Relaxed structures: Fddd RuAl2(111) on P3221 SiO2(10-11)

3 cells of RuAl2(111) on 2 of SiO2(10-11), with [2-1-1] along [2-1-1-3]; the film is strained by +4.0% and −4.3% in the plane and −0.2% along its normal. The learned potential PET-MAD placed the film on the substrate, for up to three pairs of terminations. DFT then relaxed up to 6 Å on each side of the interface, with the rest of the substrate held and the rest of the film rigid, and the same atoms of each slab alone.

The interface (72 Al, 72 O, 36 Ru and 36 Si atoms), relaxed in r2SCAN+rVV10:
216
Lattice="2.437 6.8404 0 -9.748 0 0 0 0 56" pbc="T T F"
O -6.531 0.142 7.454
O -1.657 0.142 7.454
O -6.568 5.485 7.6
O -1.694 5.485 7.6
Si -2.732 6.693 8.064
Si 2.142 6.693 8.064
O -8.046 3.316 8.186
O -3.172 3.316 8.186
Si -6.868 4.304 8.643
Si -1.994 4.304 8.643
O -9.238 1.047 8.798
O -4.364 1.047 8.798
Si -4.204 2.579 9.191
Si 0.67 2.579 9.191
O -5.615 3.442 9.208
O -0.741 3.442 9.208
O -7.765 5.482 9.642
O -2.891 5.482 9.642
O -8.293 2.608 10.64
O -3.419 2.608 10.64
O -6.335 0.697 11.011
O -1.461 0.697 11.011
Si -3.702 5.924 11.033
Si 1.172 5.924 11.033
O -5.158 5.261 11.234
O -0.284 5.261 11.234
Si -7.229 1.904 11.651
Si -2.355 1.904 11.651
O -6.204 3.045 12.229
O -1.33 3.045 12.229
O -7.618 5.372 12.208
O -2.744 5.372 12.208
Si -6.179 4.657 12.356
Si -1.305 4.657 12.356
O -8.073 1.264 12.866
O -3.199 1.264 12.866
O -5.636 5.041 13.824
O -0.762 5.041 13.824
Si -8.616 1.648 14.334
Si -3.742 1.648 14.334
O -5.219 1.033 14.529
O -0.345 1.033 14.529
O -3.767 3.26 14.461
O 1.107 3.26 14.461
Si -4.701 4.455 15.006
Si 0.173 4.455 15.006
O -7.656 1.036 15.483
O -2.782 1.036 15.483
O -3.767 5.65 15.551
O 1.107 5.65 15.551
Si -6.179 0.421 15.678
Si -1.305 0.421 15.678
O -5.636 3.869 16.188
O -0.762 3.869 16.188
O -5.636 0.805 17.146
O -0.762 0.805 17.146
Si -6.179 4.253 17.656
Si -1.305 4.253 17.656
O -6.204 5.864 17.783
O -1.33 5.864 17.783
O -7.656 3.638 17.851
O -2.782 3.638 17.851
Si -9.575 0.219 18.328
Si -4.701 0.219 18.328
O -5.219 3.641 18.804
O -0.345 3.641 18.804
O -8.641 1.414 18.873
O -3.767 1.414 18.873
Si -8.616 3.026 18.999
Si -3.742 3.026 18.999
O -3.199 6.474 19.509
O 1.675 6.474 19.509
O -8.073 3.41 20.467
O -3.199 3.41 20.467
Si -1.25 0.088 20.969
O -1.193 1.703 21.032
Si -3.775 6.815 20.977
O -0.327 6.416 21.125
O -6.406 1.557 21.201
O -5.183 6.046 21.163
Si -2.152 2.88 21.587
Si -7.3 2.782 21.739
O -1.223 4.122 22.017
O -2.738 6.321 22.11
O 2.125 6.273 22.12
Si -1.252 5.717 22.238
O -6.341 3.948 22.301
Si -6.193 5.549 22.32
O -8.3 2.285 22.927
O -2.948 2.273 22.853
O -0.634 6.07 23.688
O -5.606 5.931 23.783
O -3.394 4.507 24.054
Si -3.446 2.863 24.274
Si -8.69 2.442 24.498
O -4.962 2.358 24.546
O 0.109 3.742 24.715
Si -4.369 5.579 24.757
O 0.169 1.151 24.98
Si -0.258 5.287 25.03
O -6.298 0.202 25.366
O -7.366 2.598 25.424
O -2.493 2.456 25.489
O 1.225 5.805 25.657
Si -5.869 1.899 25.846
Si -0.048 0.121 26.223
O -4.762 4.952 26.194
O -1.327 5.581 26.179
Al -2.827 2.322 27.178
Al -4.367 6.638 27.182
Al 1.371 4.787 27.337
Al -1.503 6.517 27.747
Al -5.475 4.252 27.767
Ru -5.121 1.83 28.123
Al 0.28 2.117 28.147
Ru -6.673 6.502 28.283
Ru -0.934 4.191 28.418
Ru -1.922 1.479 29.299
Ru -7.601 3.734 29.322
Ru -3.538 5.995 29.348
Al -7.39 1.245 29.424
Al -3.449 3.523 29.413
Al 0.56 5.857 29.523
Al -4.176 0.753 30.367
Al -5.785 5.313 30.413
Al -0.134 3.084 30.522
Al -0.023 0.531 30.751
Al -5.73 2.788 30.765
Al -1.699 5.067 30.781
Al -6.581 0.138 31.679
Al -2.54 2.407 31.658
Al 1.577 4.712 31.675
Ru -7.99 2.212 31.987
Ru -3.941 4.478 31.977
Ru 0.129 6.771 31.969
Ru -4.836 1.743 32.92
Ru -0.774 4.023 32.92
Ru -6.46 6.303 32.92
Al -0.575 1.541 33.18
Al -6.261 3.821 33.18
Al -2.199 6.101 33.18
Al -7.109 1.105 34.113
Al -3.048 3.385 34.113
Al 1.014 5.665 34.113
Al -2.941 0.858 34.43
Al -8.627 3.138 34.43
Al -4.566 5.418 34.43
Al -9.475 0.42 35.363
Al -5.413 2.7 35.363
Al -1.351 4.98 35.363
Ru -5.215 0.216 35.623
Ru -1.154 2.496 35.623
Ru -6.84 4.776 35.623
Ru -7.737 2.034 36.587
Ru -3.676 4.315 36.587
Ru 0.386 6.595 36.587
Al -3.476 1.833 36.847
Al 0.586 4.113 36.847
Al -5.101 6.393 36.847
Al -0.263 1.397 37.78
Al -5.949 3.677 37.78
Al -1.888 5.957 37.78
Al -5.843 1.149 38.097
Al -1.781 3.429 38.097
Al -7.467 5.71 38.097
Al -2.628 0.711 39.03
Al -8.315 2.991 39.03
Al -4.253 5.272 39.03
Ru -8.117 0.508 39.289
Ru -4.055 2.788 39.289
Ru 0.006 5.068 39.289
Ru -4.953 0.046 40.254
Ru -0.891 2.326 40.254
Ru -6.577 4.606 40.254
Al -6.378 2.125 40.514
Al -2.316 4.405 40.514
Al 1.746 6.685 40.514
Al -3.165 1.688 41.447
Al 0.897 3.969 41.447
Al -4.789 6.249 41.447
Al -8.744 1.441 41.763
Al -4.683 3.721 41.763
Al -0.621 6.001 41.763
Al -5.53 1.003 42.697
Al -1.468 3.283 42.697
Al -7.155 5.563 42.697
Ru -1.271 0.799 42.956
Ru -6.957 3.08 42.956
Ru -2.895 5.36 42.956
Ru -7.837 0.359 43.887
Ru -3.776 2.639 43.887
Ru 0.286 4.919 43.887
Al -3.582 0.158 44.188
Al 0.48 2.438 44.188
Al -5.207 4.718 44.188
Al -6.032 2.045 45.117
Al -1.97 4.325 45.117
Al 2.091 6.605 45.117
Al -1.894 1.792 45.463
Al -7.58 4.073 45.463
Al -3.519 6.353 45.463
Al -8.315 1.294 46.322
Al -4.253 3.574 46.322
Al -0.191 5.854 46.322
Ru -4.144 1.109 46.539
Ru -0.083 3.389 46.539
Ru -5.769 5.669 46.539
Ru -1.079 0.689 47.567
Ru -6.765 2.969 47.567
Ru -2.703 5.249 47.567
Al -6.279 0.569 48.002
Al -2.217 2.849 48.002
Al -7.903 5.129 48.002
Al -8.961 2.167 48.59
Al -4.899 4.447 48.59
Al -0.838 6.727 48.59

The strained slab of Fddd RuAl2(111) alone (72 Al and 36 Ru atoms), relaxed in r2SCAN+rVV10:
108
Lattice="2.437 6.8404 0 -9.748 0 0 0 0 34.56" pbc="T T F"
Al -6.925 0.501 6.597
Al -2.863 2.781 6.597
Al 1.199 5.062 6.597
Al 0.176 2.075 7.204
Al -5.511 4.355 7.204
Al -1.449 6.635 7.204
Ru -5.047 1.946 7.657
Ru -0.986 4.226 7.657
Ru -6.672 6.506 7.657
Ru -1.948 1.542 8.644
Ru -7.635 3.822 8.644
Ru -3.573 6.102 8.644
Al -7.567 1.343 8.891
Al -3.506 3.623 8.891
Al 0.556 5.903 8.891
Al -4.174 0.819 9.744
Al -0.112 3.099 9.744
Al -5.798 5.379 9.744
Al -0.077 0.555 10.099
Al -5.763 2.835 10.099
Al -1.701 5.115 10.099
Al -6.57 0.175 11.016
Al -2.508 2.455 11.016
Al 1.554 4.735 11.016
Ru -8.006 2.249 11.32
Ru -3.945 4.529 11.32
Ru 0.117 6.809 11.32
Ru -4.839 1.781 12.263
Ru -0.777 4.061 12.263
Ru -6.463 6.341 12.263
Al -0.577 1.58 12.523
Al -6.264 3.86 12.523
Al -2.202 6.14 12.523
Al -7.112 1.143 13.456
Al -3.051 3.424 13.456
Al 1.011 5.704 13.456
Al -2.944 0.896 13.772
Al 1.118 3.176 13.772
Al -4.569 5.456 13.772
Al -9.478 0.458 14.706
Al -5.416 2.738 14.706
Al -1.354 5.018 14.706
Ru -5.218 0.255 14.965
Ru -1.157 2.535 14.965
Ru -6.843 4.815 14.965
Ru -7.74 2.073 15.93
Ru -3.679 4.353 15.93
Ru 0.383 6.633 15.93
Al -3.479 1.871 16.189
Al 0.583 4.152 16.189
Al -5.104 6.432 16.189
Al -0.266 1.435 17.123
Al -5.952 3.715 17.123
Al -1.891 5.995 17.123
Al -5.846 1.188 17.439
Al -1.784 3.468 17.439
Al -7.47 5.748 17.439
Al -2.631 0.75 18.373
Al -8.318 3.03 18.373
Al -4.256 5.31 18.373
Ru -8.12 0.546 18.632
Ru -4.059 2.826 18.632
Ru 0.003 5.106 18.632
Ru -4.956 0.085 19.596
Ru -0.894 2.365 19.596
Ru -6.58 4.645 19.596
Al -6.381 2.163 19.856
Al -2.319 4.443 19.856
Al 1.743 6.723 19.856
Al -3.168 1.727 20.79
Al 0.894 4.007 20.79
Al -4.792 6.287 20.79
Al -8.747 1.48 21.106
Al -4.686 3.76 21.106
Al -0.624 6.04 21.106
Al -5.533 1.042 22.04
Al -1.471 3.322 22.04
Al -7.158 5.602 22.04
Ru -1.274 0.838 22.299
Ru -6.96 3.118 22.299
Ru -2.898 5.398 22.299
Ru -7.84 0.397 23.23
Ru -3.779 2.678 23.23
Ru 0.283 4.958 23.23
Al -3.585 0.196 23.531
Al 0.477 2.477 23.531
Al -5.21 4.757 23.531
Al -6.035 2.083 24.46
Al -1.973 4.363 24.46
Al 2.088 6.643 24.46
Al -1.897 1.831 24.806
Al -7.583 4.111 24.806
Al -3.522 6.391 24.806
Al -8.318 1.332 25.665
Al -4.256 3.612 25.665
Al -0.194 5.893 25.665
Ru -4.147 1.147 25.882
Ru -0.086 3.428 25.882
Ru -5.772 5.708 25.882
Ru -1.082 0.727 26.91
Ru -6.768 3.007 26.91
Ru -2.707 5.287 26.91
Al -6.282 0.607 27.345
Al -2.22 2.888 27.345
Al 1.842 5.168 27.345
Al 0.784 2.205 27.932
Al -4.902 4.485 27.932
Al -0.841 6.765 27.932

The interface (72 Al, 72 O, 36 Ru and 36 Si atoms), relaxed in r2SCAN+rVV10:
216
Lattice="2.437 6.8404 0 -9.748 0 0 0 0 56" pbc="T T F"
O -5.492 2.595 6.695
O -0.618 2.595 6.695
Si -6.115 3.105 7.988
Si -1.241 3.105 7.988
O -6.097 4.836 8.187
O -1.223 4.836 8.187
O -7.676 2.795 8.376
O -2.802 2.795 8.376
O -8.597 0.482 9.246
O -3.723 0.482 9.246
Si -6.719 5.871 9.15
Si -1.845 5.871 9.15
Si -8.653 2.146 9.437
Si -3.78 2.146 9.437
O -5.29 2.668 9.384
O -0.416 2.668 9.384
O -3.141 5.514 9.993
O 1.733 5.514 9.993
O -8.117 2.411 10.945
O -3.243 2.411 10.945
Si -3.751 5.906 11.467
Si 1.123 5.906 11.467
O -6.204 0.659 11.57
O -1.33 0.659 11.57
O -5.261 5.304 11.562
O -0.387 5.304 11.562
Si -7.153 1.862 12.096
Si -2.279 1.862 12.096
O -6.204 3.045 12.641
O -1.33 3.045 12.641
O -7.673 5.252 12.582
O -2.799 5.252 12.582
Si -6.179 4.657 12.768
Si -1.305 4.657 12.768
O -8.073 1.264 13.278
O -3.199 1.264 13.278
O -5.636 5.041 14.236
O -0.762 5.041 14.236
Si -8.616 1.648 14.746
Si -3.742 1.648 14.746
O -5.219 1.033 14.941
O -0.345 1.033 14.941
O -3.767 3.26 14.873
O 1.107 3.26 14.873
Si -4.701 4.455 15.418
Si 0.173 4.455 15.418
O -7.656 1.036 15.894
O -2.782 1.036 15.894
O -3.767 5.65 15.963
O 1.107 5.65 15.963
Si -6.179 0.421 16.089
Si -1.305 0.421 16.089
O -5.636 3.869 16.599
O -0.762 3.869 16.599
O -5.636 0.805 17.558
O -0.762 0.805 17.558
Si -6.179 4.253 18.068
Si -1.305 4.253 18.068
O -6.204 5.864 18.194
O -1.33 5.864 18.194
O -7.656 3.638 18.263
O -2.782 3.638 18.263
Si -9.575 0.219 18.739
Si -4.701 0.219 18.739
O -5.219 3.641 19.216
O -0.345 3.641 19.216
O -8.641 1.414 19.284
O -3.767 1.414 19.284
Si -8.616 3.026 19.411
Si -3.742 3.026 19.411
O -3.199 6.474 19.921
O 1.675 6.474 19.921
O -8.073 3.41 20.879
O -3.199 3.41 20.879
Si -6.122 0.046 21.411
Si 1.201 6.827 21.435
O -1.302 1.604 21.481
O -6.145 1.664 21.48
O -0.245 6.185 21.727
O -5.153 6.311 21.709
Si -2.252 2.784 22.026
Si -7.069 2.866 22.026
O -2.71 6.268 22.526
O -6.117 4.043 22.559
O -1.329 3.97 22.586
O 2.192 6.26 22.577
Si -6.089 5.636 22.845
Si -1.288 5.571 22.805
O -3.253 2.157 23.124
O -8.013 2.334 23.214
O -0.939 5.829 24.35
O -5.596 5.885 24.366
O -0.459 1.88 24.491
Si -8.739 2.538 24.618
Si -3.842 2.525 24.572
O -5.354 1.93 24.673
O -3.735 4.127 24.811
O 0.857 4.044 25.128
O -2.89 1.75 25.65
Si -4.664 5.264 25.608
Si 0.012 5.367 25.605
O 1.216 6.482 25.566
Si -1.358 1.226 25.652
O -7.842 1.764 25.754
Si -6.238 1.41 25.942
O -3.751 6.619 26.071
O -0.767 1.701 27.093
O -5.644 2.263 27.182
Al -5.043 3.886 27.785
Al -0.822 5.6 27.983
Al -8.997 1.623 28.053
Al -2.105 1.939 28.654
Al -3.934 6.384 28.808
Al -7.96 4.162 28.87
Ru -6.813 1.965 29.12
Ru -2.738 4.259 29.19
Ru 1.343 6.537 29.237
Ru -4.201 0.084 30.059
Ru -5.801 4.69 30.059
Ru -0.118 2.435 30.193
Al -4.324 2.583 30.157
Al -8.416 0.332 30.264
Al -0.27 4.901 30.356
Al -1.985 0.826 31.221
Al -7.624 3.087 31.281
Al -3.594 5.38 31.254
Al -6.071 1.071 31.53
Al -2.058 3.346 31.57
Al -7.696 5.643 31.556
Al -5.247 3.73 32.438
Al 0.428 1.455 32.487
Al -1.208 6.032 32.482
Ru -3.837 1.67 32.761
Ru 0.232 3.966 32.794
Ru -5.454 6.229 32.775
Ru -6.997 2.14 33.715
Ru -2.935 4.42 33.715
Ru 1.126 6.7 33.715
Al -5.572 0.061 33.975
Al -1.51 2.341 33.975
Al -7.197 4.621 33.975
Al -8.785 0.497 34.908
Al -4.723 2.778 34.908
Al -0.662 5.058 34.908
Al -3.206 0.745 35.225
Al 0.856 3.025 35.225
Al -4.83 5.305 35.225
Al -6.42 1.183 36.158
Al -2.358 3.463 36.158
Al 1.703 5.743 36.158
Ru -0.931 1.386 36.417
Ru -6.617 3.666 36.417
Ru -2.556 5.947 36.417
Ru -4.096 1.848 37.382
Ru -0.034 4.128 37.382
Ru -5.72 6.408 37.382
Al -8.357 2.05 37.642
Al -4.295 4.33 37.642
Al -0.233 6.61 37.642
Al -5.883 0.206 38.575
Al -1.822 2.486 38.575
Al -7.508 4.766 38.575
Al -0.304 0.453 38.891
Al -5.99 2.733 38.891
Al -1.929 5.013 38.891
Al -3.518 0.891 39.825
Al 0.543 3.171 39.825
Al -5.143 5.451 39.825
Ru -7.777 1.095 40.084
Ru -3.716 3.375 40.084
Ru 0.346 5.655 40.084
Ru -1.194 1.556 41.049
Ru -6.88 3.836 41.049
Ru -2.819 6.116 41.049
Al -5.455 1.758 41.309
Al -1.393 4.038 41.309
Al -7.08 6.318 41.309
Al -8.668 2.194 42.242
Al -4.606 4.474 42.242
Al -0.545 6.754 42.242
Al -7.15 0.161 42.558
Al -3.089 2.441 42.558
Al 0.973 4.721 42.558
Al -0.617 0.599 43.492
Al -6.303 2.879 43.492
Al -2.241 5.159 43.492
Ru -4.876 0.803 43.751
Ru -0.814 3.083 43.751
Ru -6.5 5.363 43.751
Ru -8.057 1.243 44.682
Ru -3.996 3.523 44.682
Ru 0.066 5.804 44.682
Al -2.565 1.444 44.983
Al -8.251 3.724 44.983
Al -4.189 6.005 44.983
Al -5.801 1.838 45.912
Al -1.739 4.118 45.912
Al -7.426 6.398 45.912
Al -0.191 2.09 46.258
Al -5.877 4.37 46.258
Al -1.816 6.65 46.258
Al -7.58 0.308 47.117
Al -3.518 2.589 47.117
Al 0.543 4.869 47.117
Ru -2.002 0.493 47.334
Ru -7.689 2.773 47.334
Ru -3.627 5.054 47.334
Ru -5.068 0.914 48.362
Ru -1.006 3.194 48.362
Ru -6.692 5.474 48.362
Al 0.132 1.033 48.797
Al -5.554 3.313 48.797
Al -1.492 5.594 48.797
Al -2.872 1.716 49.384
Al 1.19 3.996 49.384
Al -4.497 6.276 49.384
